Relaxed surfaces of Bi5S7 (C2/m)

Miller indices refer to the conventional cell with roughly a = 13.4 Å, b = 4.1 Å, c = 12.1 Å, beta = 105.4°. A slab's termination, or an adsorbate's site, needn't be the most stable one. Unless it was free, the lattice is the bulk crystal's, which may come from another functional.

A (001) slab with H added as an adsorbate (10 Bi, 1 H and 14 S atoms), relaxed in RPBE with the first 14 atoms held:
25
Lattice="2.1138 6.7731 0 -8.4551 0 0 0 0 24.7807" pbc="T T F"
S -6.341 5.438 5.91
S -2.114 5.438 5.91
Bi -4.228 3.881 6.591
Bi 0 3.881 6.591
S -6.341 1.898 7.98
S -2.114 1.898 7.98
Bi -4.228 0.003 8.474
Bi 0 0.003 8.474
S -4.228 4.842 9.039
S 0 4.842 9.039
Bi -6.341 2.925 10.471
Bi -2.114 2.925 10.471
S -4.228 1.302 11.048
S 0 1.302 11.048
S -4.245 5.009 13.293
S -0.045 4.961 13.362
H -6.416 2.432 13.736
Bi -0.14 0.015 14.048
Bi -4.135 0.078 13.99
S -2.112 1.811 14.908
S -6.391 1.842 14.955
Bi -4.199 3.985 15.642
Bi -0.133 3.924 15.771
S -6.365 5.537 16.421
S -2.152 5.63 16.422

A (001) slab with H added as an adsorbate (10 Bi, 1 H and 14 S atoms), relaxed in RPBE with the first 14 atoms held:
25
Lattice="2.1138 6.7731 0 -8.4551 0 0 0 0 24.7807" pbc="T T F"
S -6.341 5.321 5.987
S -2.114 5.321 5.987
Bi -4.228 3.7 6.855
Bi 0 3.7 6.855
S -6.341 1.642 7.469
S -2.114 1.642 7.469
Bi -6.341 6.715 8.261
Bi -2.114 6.715 8.261
S -4.228 4.865 9.16
S 0 4.865 9.16
S -4.228 1.302 11.233
S 0 1.302 11.233
Bi -6.341 2.925 11.81
Bi -2.114 2.925 11.81
S 0.021 5.089 12.983
S -4.244 4.921 13.142
Bi -4.148 0.005 13.782
Bi 1.987 6.76 13.765
S -6.287 1.998 14.276
S -2.146 1.952 14.302
Bi -4.299 4.032 15.614
Bi -0.038 4.007 16.263
S -6.341 5.609 16.419
S -2.181 5.607 16.409
H -0.034 3.869 18.115

A (001) slab with OH added as an adsorbate (10 Bi, 1 H, 1 O and 14 S atoms), relaxed in RPBE with the first 14 atoms held:
26
Lattice="2.1138 6.7731 0 -8.4551 0 0 0 0 24.7807" pbc="T T F"
S -6.341 5.321 5.987
S -2.114 5.321 5.987
Bi -4.228 3.7 6.855
Bi 0 3.7 6.855
S -6.341 1.642 7.469
S -2.114 1.642 7.469
Bi -6.341 6.715 8.261
Bi -2.114 6.715 8.261
S -4.228 4.865 9.16
S 0 4.865 9.16
S -4.228 1.302 11.233
S 0 1.302 11.233
Bi -6.341 2.925 11.81
Bi -2.114 2.925 11.81
S -4.234 5.078 12.987
S -0.009 4.913 13.161
Bi -6.272 6.758 13.791
Bi -2.216 6.762 13.776
S -6.356 1.95 14.306
S -2.094 2.001 14.289
Bi -0.072 4.012 15.635
Bi -4.254 3.888 16.005
S -6.368 5.557 16.369
S -2.118 5.575 16.376
O -4.265 3.096 17.986
H -4.402 3.776 18.668

A (001) slab with OH added as an adsorbate (10 Bi, 1 H, 1 O and 14 S atoms), relaxed in RPBE with the first 14 atoms held:
26
Lattice="2.1138 6.7731 0 -8.4551 0 0 0 0 24.7807" pbc="T T F"
S -6.341 5.321 5.987
S -2.114 5.321 5.987
Bi -4.228 3.7 6.855
Bi 0 3.7 6.855
S -6.341 1.642 7.469
S -2.114 1.642 7.469
Bi -6.341 6.715 8.261
Bi -2.114 6.715 8.261
S -4.228 4.865 9.16
S 0 4.865 9.16
S -4.228 1.302 11.233
S 0 1.302 11.233
Bi -6.341 2.925 11.81
Bi -2.114 2.925 11.81
S -0.016 5.095 12.935
S -4.211 4.898 13.159
Bi -2.027 6.73 13.812
Bi 2.033 6.753 13.75
S -2.106 1.94 14.315
S -6.357 2.006 14.287
Bi -4.23 3.996 15.643
Bi 0.099 3.835 15.904
S -2.142 5.515 16.364
S -6.329 5.555 16.357
O 0.408 2.992 17.847
H -0.115 2.181 17.978

A (001) slab with Bi2S3 beyond the crystal's formula (7 Bi and 10 S atoms), relaxed in r2SCAN+rVV10:
17
Lattice="4.1369 0 0 -2.0684 6.5497 0 0 0 29.147" pbc="T T F"
S 2.068 5.04 7.282
Bi 0 3.463 8.102
S 2.068 1.466 8.835
Bi 2.068 6.41 9.61
S 0 4.485 10.467
S 0 1.289 12.128
Bi 2.068 3.013 12.57
S 0 4.643 14.056
Bi 0 0 14.574
S 2.068 1.907 15.091
Bi 0 3.537 16.577
S 2.068 5.261 17.019
S 2.068 2.065 18.68
Bi 0 0.139 19.537
S 0 5.084 20.312
Bi 2.068 3.087 21.045
S 0 1.51 21.865

A (001) slab with Bi4S6 beyond the crystal's formula (14 Bi and 20 S atoms), relaxed in r2SCAN+rVV10:
34
Lattice="4.1369 0 0 0 13.0995 0 0 0 30.7528" pbc="T T F"
S 0 0.978 7.138
Bi 2.068 2.534 7.911
S 0 4.404 9.099
S 2.068 10.896 9.137
Bi 0 12.6 9.574
Bi 2.068 6.496 9.712
S 2.068 1.627 10.345
S 0 8.091 10.331
Bi 0 3.396 11.528
Bi 2.068 9.862 11.642
S 2.068 5.226 11.98
S 0 11.567 12.105
S 2.068 1.942 13.739
S 0 8.483 13.848
Bi 0 0.152 14.57
Bi 2.068 6.728 14.646
S 0 4.952 15.376
S 2.068 11.502 15.376
Bi 2.068 3.176 16.107
Bi 0 9.752 16.183
S 0 1.422 16.905
S 2.068 7.963 17.014
S 0 11.437 18.648
S 2.068 4.679 18.773
Bi 2.068 0.043 19.111
Bi 0 6.509 19.225
S 0 1.813 20.422
S 2.068 8.277 20.408
Bi 2.068 3.408 21.041
Bi 0 10.405 21.179
S 2.068 12.108 21.616
S 0 5.5 21.654
Bi 2.068 7.37 22.841
S 0 8.927 23.615

A (001) slab with BiS2 beyond the crystal's formula (6 Bi and 9 S atoms), relaxed in r2SCAN+rVV10:
15
Lattice="4.1369 0 0 -2.0684 6.5497 0 0 0 26.8149" pbc="T T F"
S 0 4.522 7.084
Bi 2.068 6.241 7.694
S 2.068 1.731 8.234
Bi 0 3.257 9.385
S 2.068 5.188 10.008
S 2.068 1.956 11.834
Bi 0 0.192 12.598
S 0 4.952 13.407
Bi 2.068 3.162 14.217
S 0 1.399 14.98
S 2.068 4.717 16.807
Bi 2.068 0.097 17.43
S 0 1.624 18.58
Bi 2.068 3.664 19.121
S 0 5.383 19.731

A (001) slab with BiS3 beyond the crystal's formula (16 Bi and 24 S atoms), relaxed in r2SCAN+rVV10:
40
Lattice="6.8686 0 0 2.4916 7.8896 0 0 0 33.1908" pbc="T T F"
S 3.311 3.056 7.392
S 4.529 7.135 7.414
Bi 1.242 1.629 7.887
S 6.596 4.296 9.106
S 5.398 0.449 9.207
Bi 4.366 2.902 9.707
Bi 5.603 6.789 9.687
S 1.838 1.422 10.485
S 3.457 5.517 11.255
Bi 6.501 0.133 11.645
Bi 7.697 4.018 11.623
S 6.853 6.378 12.538
S 5.612 2.63 12.552
Bi 4.525 5.336 13.76
S 2.341 3.55 14.082
S 3.693 7.828 14.059
Bi 3.644 1.357 14.826
S 6.924 6.462 16.011
S 5.656 2.518 16.306
Bi 0 0 16.595
Bi 1.246 3.945 16.595
S 3.704 5.372 16.885
S 2.436 1.428 17.18
Bi 5.716 6.532 18.365
S 5.667 0.061 19.132
S 7.019 4.34 19.109
Bi 4.835 2.554 19.431
S 3.748 5.26 20.639
S 2.507 1.511 20.652
Bi 2.859 7.757 21.546
Bi 1.663 3.871 21.568
S 5.903 2.373 21.935
S 7.522 6.468 22.706
Bi 3.757 1.101 23.504
Bi 4.994 4.987 23.483
S 3.962 7.441 23.983
S 2.764 3.594 24.085
Bi 8.118 6.261 25.304
S 4.831 0.754 25.777
S 6.05 4.833 25.799

A (001) slab with BiS beyond the crystal's formula (16 Bi and 22 S atoms), relaxed in r2SCAN+rVV10:
38
Lattice="4.1369 0 0 0 13.0995 0 0 0 33.1908" pbc="T T F"
S 2.068 8.794 7.47
Bi 0 7.206 8.191
S 2.068 5.253 9.198
S 0 11.836 9.17
Bi 2.068 10.255 9.838
Bi 0 3.334 10.127
S 0 8.146 10.642
S 2.068 1.793 10.941
Bi 2.068 6.399 11.647
Bi 0 12.948 11.714
S 0 4.635 12.388
S 2.068 11.336 12.491
S 2.068 7.918 14.109
S 0 1.339 14.157
Bi 2.068 3.056 14.637
Bi 0 9.652 14.628
S 0 4.657 16.076
S 2.068 11.187 16.089
Bi 0 0 16.595
Bi 2.068 6.55 16.595
S 2.068 1.912 17.102
S 0 8.442 17.115
Bi 0 3.447 18.563
Bi 2.068 10.043 18.554
S 0 11.76 19.034
S 2.068 5.182 19.082
S 2.068 1.763 20.7
S 0 8.464 20.803
Bi 0 0.152 21.477
Bi 2.068 6.7 21.544
S 2.068 11.306 22.25
S 0 4.953 22.549
Bi 0 9.766 23.064
Bi 2.068 2.845 23.353
S 0 1.263 24.02
S 2.068 7.846 23.993
Bi 0 5.893 25
S 2.068 4.306 25.721

A (001) slab with Bi4S4 beyond the crystal's formula (14 Bi and 18 S atoms), relaxed in r2SCAN+rVV10:
32
Lattice="4.1369 0 0 0 13.0995 0 0 0 30.7528" pbc="T T F"
S 0 1.487 7.086
Bi 2.068 3.209 7.965
S 2.068 11.541 8.352
S 0 4.852 9.033
Bi 0 0.079 9.243
Bi 2.068 9.252 9.518
S 2.068 2.011 10.233
Bi 0 4.054 11.444
S 2.068 5.763 11.828
S 0 11.955 12.025
Bi 2.068 10.242 12.458
S 0 8.389 13.655
S 2.068 1.936 13.757
Bi 0 0.274 14.479
Bi 2.068 6.659 14.466
S 0 4.952 15.376
S 2.068 11.502 15.376
Bi 2.068 3.246 16.287
Bi 0 9.63 16.274
S 2.068 7.968 16.996
S 0 1.515 17.097
Bi 2.068 12.762 18.294
S 0 11.049 18.728
S 2.068 4.142 18.925
Bi 0 5.851 19.308
S 2.068 7.894 20.519
Bi 2.068 0.653 21.235
Bi 0 9.826 21.509
S 0 5.052 21.72
S 2.068 11.463 22.4
Bi 2.068 6.696 22.788
S 0 8.417 23.667

A (001) slab with Bi8S6 beyond the crystal's formula (18 Bi and 20 S atoms), relaxed in r2SCAN+rVV10:
38
Lattice="4.1369 0 0 0 13.0995 0 0 0 35.7324" pbc="T T F"
Bi 0 0.529 8.978
S 2.068 7.845 9.628
Bi 2.068 2.532 9.858
Bi 0 9.392 10.379
S 0 4.744 11.58
S 2.068 11.212 11.756
Bi 0 13.07 12.013
Bi 2.068 6.476 12.131
S 2.068 1.956 12.484
S 0 8.457 12.802
Bi 0 3.549 13.974
Bi 2.068 10.163 14.301
S 2.068 5.23 14.585
S 0 11.841 14.669
S 2.068 1.9 16.197
S 0 8.415 16.214
Bi 0 0.195 17.106
Bi 2.068 6.727 17.137
S 0 4.952 17.866
S 2.068 11.502 17.866
Bi 2.068 3.178 18.595
Bi 0 9.71 18.626
S 0 1.49 19.518
S 2.068 8.004 19.536
S 2.068 4.675 21.148
S 0 11.163 21.063
Bi 2.068 12.841 21.431
Bi 0 6.356 21.758
S 0 1.447 22.931
S 2.068 7.949 23.249
Bi 2.068 3.429 23.602
Bi 0 9.934 23.72
S 2.068 11.792 23.977
S 0 5.161 24.152
Bi 0 0.512 25.354
Bi 2.068 7.373 25.874
S 2.068 2.06 26.104
Bi 0 9.375 26.755

A (001) slab with Bi5S2 beyond the crystal's formula (10 Bi and 9 S atoms), relaxed in r2SCAN+rVV10:
19
Lattice="4.1369 0 0 -2.0684 6.5497 0 0 0 35.7324" pbc="T T F"
Bi 0 0.75 9.004
Bi 2.068 2.743 9.938
S 0 4.859 11.658
Bi 0 0.074 11.987
S 2.068 2.119 12.515
Bi 0 3.707 14.062
S 2.068 5.327 14.653
S 2.068 1.86 16.182
Bi 0 0.2 17.123
S 0 4.952 17.866
Bi 2.068 3.155 18.61
S 0 1.495 19.55
S 2.068 4.577 21.08
Bi 0 6.197 21.671
S 0 1.236 23.218
Bi 2.068 3.281 23.745
S 0 5.045 24.075
Bi 0 0.612 25.795
Bi 2.068 2.604 26.728

A (001) slab with Bi12S6 beyond the crystal's formula (22 Bi and 20 S atoms), relaxed in r2SCAN+rVV10:
42
Lattice="6.8686 0 0 2.4916 7.8896 0 0 0 37.2161" pbc="T T F"
Bi 6.695 2.203 8.838
Bi 7.94 6.147 8.838
Bi 4.149 0.838 9.711
Bi 5.394 4.782 9.711
S 2.756 3.447 11.448
S 4.002 7.392 11.448
Bi 7.333 2.001 11.824
Bi 8.578 5.946 11.824
S 4.745 0.651 12.301
S 5.991 4.595 12.301
Bi 3.943 3.069 13.788
Bi 5.189 7.014 13.788
S 1.772 1.589 14.481
S 3.018 5.534 14.481
S 5.051 0.575 16.071
S 6.297 4.519 16.071
Bi 7.24 2.048 16.803
Bi 8.486 5.993 16.803
S 2.779 3.461 17.8
S 4.025 7.406 17.8
Bi 3.822 0.962 18.608
Bi 5.068 4.907 18.608
S 6.111 2.408 19.416
S 7.357 6.353 19.416
Bi 1.65 3.821 20.413
Bi 2.896 7.766 20.413
S 2.593 1.35 21.145
S 3.839 5.295 21.145
S 5.872 0.335 22.735
S 7.118 4.28 22.735
Bi 4.946 2.8 23.428
Bi 6.192 6.745 23.428
S 2.899 1.274 24.915
S 4.145 5.218 24.915
Bi 1.557 3.868 25.393
Bi 2.803 7.813 25.393
S 6.133 2.422 25.768
S 7.379 6.367 25.768
Bi 3.495 1.086 27.505
Bi 4.741 5.031 27.505
Bi 2.195 3.666 28.378
Bi 3.441 7.611 28.378

A (001) slab with N added as an adsorbate (10 Bi, 1 N and 14 S atoms), relaxed in RPBE with the first 14 atoms held:
25
Lattice="2.1138 6.7731 0 -8.4551 0 0 0 0 24.7807" pbc="T T F"
S -6.341 5.321 5.987
S -2.114 5.321 5.987
Bi -4.228 3.7 6.855
Bi 0 3.7 6.855
S -6.341 1.642 7.469
S -2.114 1.642 7.469
Bi -6.341 6.715 8.261
Bi -2.114 6.715 8.261
S -4.228 4.865 9.16
S 0 4.865 9.16
S -4.228 1.302 11.233
S 0 1.302 11.233
Bi -6.341 2.925 11.81
Bi -2.114 2.925 11.81
S 0.029 4.565 13.299
S -4.276 4.986 13.332
Bi -2.048 6.634 13.811
Bi -0.113 0.082 14.079
S -5.929 2.04 14.319
S -2.283 1.985 14.352
N -7.36 1.735 15.115
Bi -0.044 3.641 15.759
Bi -4.14 4.061 15.799
S -6.481 5.337 16.444
S -2.224 5.789 16.379

A (001) slab with N added as an adsorbate (10 Bi, 1 N and 14 S atoms), relaxed in RPBE with the first 14 atoms held:
25
Lattice="2.1138 6.7731 0 -8.4551 0 0 0 0 24.7807" pbc="T T F"
S -6.341 5.321 5.987
S -2.114 5.321 5.987
Bi -4.228 3.7 6.855
Bi 0 3.7 6.855
S -6.341 1.642 7.469
S -2.114 1.642 7.469
Bi -6.341 6.715 8.261
Bi -2.114 6.715 8.261
S -4.228 4.865 9.16
S 0 4.865 9.16
S -4.228 1.302 11.233
S 0 1.302 11.233
Bi -6.341 2.925 11.81
Bi -2.114 2.925 11.81
S 0.111 4.693 13.38
S -4.323 4.811 13.351
Bi -0.082 0.022 13.816
Bi -1.982 6.645 13.966
S -6.281 1.727 14.276
S -2.149 1.915 14.311
N -6.304 2.803 15.509
Bi -4.404 4.048 15.881
Bi 0.203 4.018 15.957
S -2.011 5.881 16.433
S -6.342 5.816 16.543

A (001) slab with CO2H added as an adsorbate (10 Bi, 1 C, 1 H, 2 O and 14 S atoms), relaxed in RPBE with the first 14 atoms held:
28
Lattice="2.1138 6.7731 0 -8.4551 0 0 0 0 24.7807" pbc="T T F"
S -6.341 5.321 5.987
S -2.114 5.321 5.987
Bi -4.228 3.7 6.855
Bi 0 3.7 6.855
S -6.341 1.642 7.469
S -2.114 1.642 7.469
Bi -6.341 6.715 8.261
Bi -2.114 6.715 8.261
S -4.228 4.865 9.16
S 0 4.865 9.16
S -4.228 1.302 11.233
S 0 1.302 11.233
Bi -6.341 2.925 11.81
Bi -2.114 2.925 11.81
S -4.205 5.071 12.989
S -0.011 4.906 13.155
Bi -8.372 0.009 13.77
Bi -2.238 6.752 13.759
S -6.366 1.94 14.301
S -2.046 1.989 14.277
Bi -0.102 4.006 15.622
Bi -4.261 3.971 16.198
S -6.383 5.565 16.413
S -2.119 5.591 16.401
C -4.097 3.607 18.586
O -3.249 2.828 18.957
H -5.53 4.816 18.958
O -4.934 4.23 19.465

A (001) slab with CO2H added as an adsorbate (10 Bi, 1 C, 1 H, 2 O and 14 S atoms), relaxed in RPBE with the first 14 atoms held:
28
Lattice="2.1138 6.7731 0 -8.4551 0 0 0 0 24.7807" pbc="T T F"
S -6.341 5.321 5.987
S -2.114 5.321 5.987
Bi -4.228 3.7 6.855
Bi 0 3.7 6.855
S -6.341 1.642 7.469
S -2.114 1.642 7.469
Bi -6.341 6.715 8.261
Bi -2.114 6.715 8.261
S -4.228 4.865 9.16
S 0 4.865 9.16
S -4.228 1.302 11.233
S 0 1.302 11.233
Bi -6.341 2.925 11.81
Bi -2.114 2.925 11.81
S -0.006 5.122 12.904
S -4.227 4.898 13.176
Bi -2.032 6.751 13.794
Bi 2.01 6.756 13.759
S -2.126 1.944 14.309
S -6.323 1.998 14.286
Bi -4.279 3.998 15.657
Bi 0.014 3.903 15.982
S -2.125 5.523 16.386
S -6.361 5.564 16.375
C 0.286 3.079 18.253
O -7.097 2.808 18.753
O -0.917 2.844 18.868
H -0.72 2.434 19.742
